Relaxed structures: Pnma YScO3(001) on P31c Si3N4(10-10)

1 cell of YScO3(001) on 1 of Si3N4(10-10), with [100] along [0001]; the film is strained by −1.8% and −1.8% in the plane and +1.5% along its normal. The learned potential PET-MAD placed the film on the substrate, for up to three pairs of terminations. DFT then relaxed up to 6 Å on each side of the interface, with the rest of the substrate held and the rest of the film rigid, and the same atoms of each slab alone.

The interface (48 N, 42 O, 14 Sc, 36 Si and 14 Y atoms), relaxed in r2SCAN+rVV10:
154
Lattice="5.6136 0 0 0 7.7442 0 0 0 53.76" pbc="T T F"
N 0.843 6.242 7.372
N 1.518 1.291 7.555
N 2.784 3.973 7.953
Si 0.678 0.008 8.063
Si 1.839 5.329 8.255
Si 1.753 2.566 8.564
Si 4.159 3.574 9.222
N 0.137 2.799 9.459
N 5.445 0 9.605
N 3.015 2.407 9.761
N 1.544 5.553 9.928
N 4.273 5.07 10.126
Si 5.596 6.179 10.382
Si 5.58 1.431 10.65
Si 2.796 5.232 11.045
Si 2.785 2.238 11.411
N 1.443 1.181 11.624
N 4.348 1.651 11.911
N 2.494 3.848 12.015
N 0.181 6.541 12.07
N 2.994 6.516 12.164
Si 1.587 7.454 12.526
Si 4.447 6.429 13.111
Si 4.447 1.629 13.655
Si 2.806 4.094 13.683
N 4.337 4.9 13.928
N 1.644 0 14.233
N 4.45 0 14.233
N 3.025 2.452 14.212
N 0.218 2.452 14.254
N 1.53 4.9 14.538
Si 1.64 1.629 14.811
Si 5.612 4.094 14.782
Si 1.64 6.429 15.354
Si 4.447 7.431 15.932
N 0.218 6.5 16.346
N 3.025 6.536 16.367
N 1.53 1.687 16.544
N 5.298 3.872 16.468
N 4.337 1.158 16.849
Si 5.612 2.301 17.119
Si 5.612 5.221 17.503
Si 2.806 1.349 17.669
Si 2.806 6.173 18.053
N 1.53 5.03 18.323
N 4.337 5.559 18.629
N 2.491 0 18.704
N 3.025 2.628 18.827
N 0.218 2.664 18.806
Si 1.64 3.558 19.24
Si 4.447 2.557 19.818
Si 2.806 0.222 20.39
Si 4.447 5.501 20.361
N 4.337 1.028 20.634
N 1.644 3.872 20.939
N 4.45 3.872 20.939
N 3.025 6.324 20.919
N 0.218 6.324 20.96
N 1.53 1.028 21.245
Si 5.612 0.222 21.489
Si 1.64 5.501 21.518
Si 1.654 2.558 22.064
Si 4.449 3.552 22.647
N 0.237 2.638 23.054
N 3.031 2.646 23.097
N 5.315 0.017 23.188
N 1.503 5.553 23.23
N 4.318 5.036 23.555
Si 5.602 6.178 23.82
Si 0.036 1.37 24.221
Si 2.772 5.248 24.348
Si 2.814 2.312 24.806
N 1.526 1.171 25.123
N 4.414 1.792 25.345
N 2.424 3.908 25.385
N 0.207 6.501 25.517
N 2.975 6.552 25.456
Si 1.599 7.419 26.03
Si 4.386 6.442 26.447
Si 2.773 4.035 27.05
Si 4.436 1.632 27.073
N 4.118 5.054 27.435
N 3.079 2.466 27.514
N 4.297 7.732 27.528
O 1.531 7.497 27.708
O 0.033 2.157 28.164
O 1.663 4.553 28.191
Sc 5.358 4.19 28.94
Sc 5.559 0.176 29.109
Y 2.936 6.33 29.055
Y 2.244 2.285 29.464
O 5.183 6.077 29.827
O 3.771 0.754 30.225
O 3.827 3.617 30.28
O 0.971 0.793 30.78
O 0.91 3.665 30.794
O 2.334 6.097 31.198
Y 5.112 2.229 31.764
Sc 2.679 0.264 31.926
Sc 2.661 4.179 31.892
Y 0.173 6.042 31.956
O 2.944 2.217 32.577
O 4.386 7.488 32.94
O 4.366 4.661 32.954
O 1.569 4.65 33.587
O 1.569 7.513 33.587
O 0.15 2.209 33.92
Y 2.981 6.082 34.549
Sc 5.448 0.274 34.63
Sc 5.449 4.145 34.63
Y 2.303 2.209 34.711
O 5.134 6.082 35.34
O 3.715 0.778 35.673
O 3.715 3.64 35.673
O 0.909 0.779 36.335
O 0.908 3.64 36.335
O 2.328 6.082 36.669
Y 5.11 2.209 37.297
Sc 2.642 0.275 37.378
Sc 2.642 4.144 37.378
Y 0.174 6.082 37.459
O 2.957 2.209 38.089
O 4.375 4.651 38.421
O 4.377 7.513 38.42
O 1.569 4.65 39.084
O 1.569 7.513 39.084
O 0.15 2.209 39.416
Y 2.981 6.082 40.045
Sc 5.448 0.274 40.126
Sc 5.449 4.145 40.126
Y 2.303 2.209 40.208
O 5.134 6.082 40.836
O 3.715 0.778 41.169
O 3.715 3.64 41.169
O 0.905 0.823 41.806
O 0.905 3.6 41.806
O 2.31 6.082 42.144
Y 5.098 2.212 42.782
Sc 2.597 0.255 42.86
Sc 2.599 4.161 42.861
Y 0.163 6.077 43
O 2.956 2.208 43.544
O 4.374 4.566 43.857
O 4.364 7.58 43.861
O 1.442 4.663 44.493
O 1.435 7.498 44.491
O 0.187 2.209 45.397
Sc 5.24 0.218 45.619
Y 2.43 2.212 45.634
Sc 5.242 4.2 45.623
Y 2.832 6.084 45.641
O 5.218 6.082 46.23
O 3.363 0.429 46.414
O 3.366 3.99 46.416

The strained slab of Pnma YScO3(001) alone (42 O, 14 Sc and 14 Y atoms), relaxed in r2SCAN+rVV10:
70
Lattice="5.6136 0 0 0 7.7442 0 0 0 32" pbc="T T F"
O 1.921 0.128 6.969
O 1.923 4.327 6.968
O 0.088 2.226 7.16
Y 2.451 2.229 7.724
Y 2.873 6.1 7.74
Sc 0.051 0.343 7.765
Sc 0.052 4.108 7.766
O 5.118 6.098 8.01
O 3.852 0.806 8.874
O 3.856 3.646 8.876
O 0.917 0.713 9.529
O 0.926 3.725 9.523
O 2.341 6.097 9.826
Y 5.129 2.225 10.387
Sc 2.695 0.308 10.517
Sc 2.697 4.144 10.517
Y 0.205 6.101 10.598
O 2.982 2.226 11.229
O 4.391 4.705 11.565
O 4.39 7.493 11.567
O 1.582 4.667 12.21
O 1.582 7.53 12.21
O 0.163 2.226 12.542
Y 2.994 6.098 13.172
Sc 5.461 0.29 13.252
Y 2.316 2.226 13.334
Sc 5.462 4.162 13.252
O 5.147 6.098 13.962
O 3.728 0.795 14.295
O 3.728 3.657 14.295
O 0.922 0.796 14.958
O 0.921 3.657 14.958
O 2.341 6.098 15.291
Y 5.123 2.226 15.919
Sc 2.655 0.291 16.001
Sc 2.655 4.161 16.001
Y 0.187 6.099 16.081
O 2.97 2.226 16.711
O 4.388 4.668 17.044
O 4.39 7.53 17.043
O 1.582 4.667 17.706
O 1.582 7.53 17.706
O 0.163 2.226 18.038
Sc 5.461 0.29 18.749
Sc 5.462 4.162 18.748
Y 2.994 6.098 18.668
Y 2.316 2.226 18.83
O 5.147 6.098 19.458
O 3.728 0.795 19.791
O 3.728 3.657 19.792
O 0.918 0.84 20.428
O 0.918 3.616 20.428
O 2.323 6.098 20.767
Y 5.111 2.229 21.404
Sc 2.61 0.272 21.483
Sc 2.612 4.178 21.484
Y 0.176 6.094 21.623
O 2.969 2.225 22.167
O 4.387 4.582 22.479
O 4.378 7.596 22.484
O 1.455 4.68 23.115
O 1.448 7.515 23.113
O 0.2 2.226 24.019
Sc 5.253 0.235 24.241
Sc 5.255 4.217 24.246
Y 2.443 2.228 24.256
Y 2.845 6.101 24.264
O 5.231 6.098 24.852
O 3.376 0.446 25.037
O 3.379 4.007 25.039

The interface (48 N, 42 O, 14 Sc, 36 Si and 14 Y atoms), relaxed in r2SCAN+rVV10:
154
Lattice="5.6136 0 0 0 7.7442 0 0 0 51.84" pbc="T T F"
Si 5.57 0.753 6.74
N 1.598 1.053 6.882
N 2.188 3.832 7.017
N 4.275 1.631 7.212
N 0.08 6.882 7.232
Si 2.639 2.337 7.364
N 2.951 6.314 7.589
Si 1.681 7.311 7.843
Si 2.659 4.718 8.332
Si 4.455 6.425 8.351
Si 4.406 1.581 9.03
N 4.346 4.861 9.028
N 2.893 2.305 9.181
N 0.167 2.429 9.519
N 1.585 7.73 9.512
N 4.462 7.704 9.526
N 1.467 4.974 9.646
Si 1.6 1.611 10.043
Si 5.582 4.106 9.957
Si 1.617 6.413 10.596
Si 4.442 7.4 11.198
N 0.223 6.506 11.617
N 3.018 6.502 11.594
N 5.298 3.872 11.689
N 1.53 1.687 11.765
N 4.337 1.158 12.07
Si 5.612 2.301 12.34
Si 5.612 5.221 12.724
Si 2.806 1.349 12.89
Si 2.806 6.173 13.274
N 1.53 5.03 13.544
N 4.337 5.559 13.85
N 2.491 0 13.925
N 3.025 2.628 14.048
N 0.218 2.664 14.027
Si 1.64 3.558 14.461
Si 4.447 2.557 15.039
Si 2.806 0.222 15.611
Si 4.447 5.501 15.582
N 4.337 1.028 15.855
N 3.025 6.324 16.14
N 1.644 3.872 16.16
N 4.45 3.872 16.16
N 0.218 6.324 16.181
N 1.53 1.028 16.466
Si 5.612 0.222 16.71
Si 1.64 5.501 16.739
Si 1.64 2.557 17.282
Si 4.447 3.558 17.86
N 0.218 2.628 18.273
N 3.025 2.664 18.294
N 5.298 0 18.396
N 1.53 5.559 18.471
N 4.337 5.03 18.776
Si 5.612 6.173 19.047
Si 5.612 1.349 19.431
Si 2.806 5.221 19.597
Si 2.806 2.301 19.98
N 1.53 1.158 20.251
N 4.353 1.704 20.56
N 2.521 3.886 20.667
N 0.199 6.508 20.732
N 3.037 6.496 20.728
Si 1.634 7.393 21.114
Si 4.427 6.431 21.773
Si 4.419 1.629 22.288
Si 2.769 4.138 22.392
N 3.005 2.469 22.819
N 4.273 4.995 22.763
N 1.646 7.723 22.766
N 4.393 0.009 22.861
N 0.109 2.358 23.119
Si 1.645 1.583 23.282
N 1.494 4.915 23.272
Si 5.51 4.779 24.04
Si 1.694 6.496 23.97
Si 4.355 7.338 24.568
N 0.165 6.396 24.84
Si 5.581 2.305 24.885
N 1.539 1.615 24.999
N 2.922 6.633 25.077
N 4.437 1.14 25.45
N 5.303 3.834 25.473
Si 2.902 1.711 25.974
O 2.824 3.18 26.709
Y 1.728 6.225 27.08
O 2.526 0.7 27.231
O 3.833 6.025 27.637
Sc 4.405 4.144 27.668
Sc 4.378 0.174 28.078
Y 1.26 2.332 28.125
O 4.766 2.172 28.439
O 0.768 4.532 28.549
O 0.639 7.468 28.764
O 3.645 4.313 29.678
O 3.653 7.716 29.878
O 1.961 2.202 30.057
Y 4.855 5.946 30.496
Sc 1.729 0.22 30.609
Sc 1.812 4.207 30.575
Y 4.19 2.213 30.71
O 1.416 6.068 31.261
O 0.034 3.711 31.613
O 0.089 0.841 31.707
O 2.82 0.79 32.292
O 2.82 3.653 32.292
O 4.24 6.094 32.625
Sc 4.554 0.285 33.334
Y 1.409 2.221 33.254
Sc 4.555 4.158 33.335
Y 2.086 6.094 33.416
O 4.869 2.221 34.045
O 0.674 4.663 34.378
O 0.674 7.524 34.378
O 3.481 4.663 35.04
O 3.481 7.524 35.04
O 2.062 2.221 35.373
Y 4.893 6.093 36.002
Sc 1.747 0.284 36.083
Sc 1.747 4.159 36.083
Y 4.215 2.222 36.164
O 1.432 6.093 36.793
O 0.015 0.791 37.126
O 0.012 3.653 37.125
O 2.82 0.79 37.788
O 2.82 3.653 37.789
O 4.24 6.094 38.121
Sc 4.554 0.285 38.831
Y 1.409 2.221 38.75
Sc 4.555 4.158 38.831
Y 2.086 6.094 38.912
O 4.869 2.221 39.541
O 0.674 4.663 39.874
O 0.674 7.524 39.874
O 3.485 4.707 40.511
O 3.484 7.484 40.511
O 2.079 2.221 40.849
Y 4.905 6.096 41.487
Sc 1.79 0.301 41.566
Sc 1.792 4.139 41.565
Y 4.226 2.217 41.705
O 1.434 6.092 42.249
O 0.016 0.706 42.562
O 0.025 3.719 42.566
O 2.948 0.803 43.198
O 2.954 3.638 43.196
O 4.202 6.093 44.102
Sc 4.761 0.34 44.328
Y 1.558 2.224 44.346
Sc 4.763 4.102 44.324
Y 1.959 6.096 44.339
O 4.785 2.221 44.935
O 1.024 0.13 45.121
O 1.027 4.313 45.119
